Relaxed point defects in Hf3Zn3N (Fd-3m)

Each is one defect in a periodic cell, named by the atoms that it adds and removes. Nearby atoms may have rearranged, and its site needn't be the most stable one. Unless it was free, the lattice is the bulk crystal's, which may come from another functional.

One interstitial H atom (HHf24N8Zn24), relaxed in r2SCAN with the lattice free:
57
Lattice="-5.9724 0 5.9724 5.9724 0 5.9724 0 11.94 0" pbc="T T T"
Zn 0.003 11.939 0.002
Zn 0.518 2.469 0.517
Hf 1.492 5.236 1.491
Hf -0.738 7.461 1.491
Hf 1.492 9.685 1.491
Hf -1.494 10.449 2.236
Zn 0.515 0.519 2.468
Zn 2.466 2.469 2.465
N -2.986 0.002 2.985
Zn -0.003 2.981 2.986
Zn -2.986 5.977 2.986
N 2.985 5.971 2.984
N -0.002 8.956 2.985
Zn 2.981 11.939 2.98
Zn -2.47 3.508 3.502
Zn -0.519 5.45 3.502
Zn 3.506 9.475 3.506
Hf 1.492 7.461 3.721
Hf -1.494 0.746 4.477
Hf 4.478 2.255 4.477
Hf 2.251 4.479 4.477
Hf 4.478 6.703 4.477
Hf -1.494 8.212 4.477
Hf -3.736 10.449 4.477
H -1.494 10.449 4.477
Hf 0.747 10.449 4.477
Hf 1.492 1.497 5.233
Hf -4.481 7.461 5.233
Zn 5.45 9.475 5.449
Zn 3.506 11.423 5.449
Zn -0.519 3.508 5.453
Zn -2.47 5.45 5.453
N -0.002 0.002 5.969
Zn -2.986 2.981 5.969
N 2.985 2.987 5.971
Zn -0.003 5.977 5.969
N 5.971 5.971 5.971
N -2.986 8.956 5.969
Zn 2.981 8.959 5.975
Zn -3.504 0.519 6.487
Zn 2.466 6.489 6.49
Zn 0.515 8.44 6.487
Hf 4.478 4.479 6.705
Hf -1.494 10.449 6.719
Hf -0.738 1.497 7.464
Hf 3.722 1.497 7.463
Hf 1.492 3.722 7.464
Hf -2.25 7.461 7.464
Hf 1.492 11.213 7.464
Hf -1.494 4.479 8.223
Zn 0.518 6.489 8.438
Zn 2.468 8.44 8.44
N -0.001 2.987 8.957
Zn 0.003 8.959 8.952
Zn -0.523 11.423 9.478
Hf 1.491 1.497 9.694
Hf 0.733 4.479 10.45
